Relaxed crystal structures

B2TeO6 (P21/c), relaxed in r2SCAN:
{"group": "P2_1/n", "cell": {"a": 4.682, "b": 5.272, "c": 7.959, "beta": 89.31}, "sites": [["Te", "2a", 0, 0, 0], ["B", "4e", 0.4956, 0.2471, 0.1596], ["O", "4e", 0.1308, 0.8171, 0.1915], ["O", "4e", 0.7856, 0.2202, 0.1469], ["O", "4e", 0.825, 0.2844, 0.5212]]}

B2TeO6 (P21/c), relaxed in r2SCAN:
{"group": "P2_1/n", "cell": {"a": 4.781, "b": 4.375, "c": 8.411, "beta": 101.91}, "sites": [["Te", "2a", 0, 0, 0], ["B", "4e", 0.5832, 0.0436, 0.2426], ["O", "4e", 0.8459, 0.2032, 0.211], ["O", "4e", 0.3703, 0.1086, 0.0947], ["O", "4e", 0.4687, 0.1514, 0.3743]]}
